Relaxed crystal structures

NaGdPt6B2 (P6/mmm), relaxed in r2SCAN:
{"group": "P6/mmm", "cell": {"a": 5.544, "c": 5.724}, "sites": [["Na", "1a", 0, 0, 0], ["Gd", "1b", 0, 0, 0.5], ["Pt", "6i", 0.5, 0, 0.2536], ["B", "2c", "1/3", "2/3", 0]]}

GdPtAs (P63/mmc), relaxed in r2SCAN:
{"group": "P6_3/mmc", "cell": {"a": 4.286, "c": 15.553}, "sites": [["Gd", "2a", 0, 0, 0], ["Gd", "2b", 0, 0, 0.25], ["Pt", "4f", "1/3", "2/3", 0.1331], ["As", "4f", "1/3", "2/3", 0.6179]]}

KGdPt6B2 (P6/mmm), relaxed in r2SCAN:
{"group": "P6/mmm", "cell": {"a": 5.404, "c": 7.852}, "sites": [["Gd", "1a", 0, 0, 0], ["K", "1b", 0, 0, 0.5], ["Pt", "6i", 0.5, 0, 0.1941], ["B", "2c", "1/3", "2/3", 0]]}

CsGdPt6B2 (P6/mmm), relaxed in r2SCAN:
{"group": "P6/mmm", "cell": {"a": 5.41, "c": 8.725}, "sites": [["Gd", "1a", 0, 0, 0], ["Cs", "1b", 0, 0, 0.5], ["Pt", "6i", 0.5, 0, 0.1739], ["B", "2c", "1/3", "2/3", 0]]}

RbGdPt6B2 (P6/mmm), relaxed in r2SCAN:
{"group": "P6/mmm", "cell": {"a": 5.405, "c": 8.364}, "sites": [["Gd", "1a", 0, 0, 0], ["Rb", "1b", 0, 0, 0.5], ["Pt", "6i", 0.5, 0, 0.1818], ["B", "2c", "1/3", "2/3", 0]]}

CsGdPt6Be2 (P6/mmm), relaxed in r2SCAN:
{"group": "P6/mmm", "cell": {"a": 5.336, "c": 8.919}, "sites": [["Gd", "1a", 0, 0, 0], ["Cs", "1b", 0, 0, 0.5], ["Pt", "6i", 0.5, 0, 0.1908], ["Be", "2c", "1/3", "2/3", 0]]}

CsGd2Pt7 (R-3m), relaxed in r2SCAN:
{"group": "R-3m", "cell": {"a": 5.37, "c": 29.897}, "sites": [["Pt", "3a", 0, 0, 0], ["Cs", "3b", 0, 0, 0.5], ["Gd", "6c", 0, 0, 0.3601], ["Pt", "18h", 0.4966, 0.5034, 0.4041]]}

CsGdPt4Ga2 (P-6m2), relaxed in r2SCAN:
{"group": "P-6m2", "cell": {"a": 4.351, "c": 11.199}, "sites": [["Gd", "1c", "1/3", "2/3", 0], ["Cs", "1f", "2/3", "1/3", 0.5], ["Pt", "2i", "2/3", "1/3", 0.1402], ["Pt", "2h", "1/3", "2/3", 0.2551], ["Ga", "2g", 0, 0, 0.2161]]}

RbGdPt6Be2 (P6/mmm), relaxed in r2SCAN:
{"group": "P6/mmm", "cell": {"a": 5.33, "c": 8.542}, "sites": [["Gd", "1a", 0, 0, 0], ["Rb", "1b", 0, 0, 0.5], ["Pt", "6i", 0.5, 0, 0.1998], ["Be", "2c", "1/3", "2/3", 0]]}
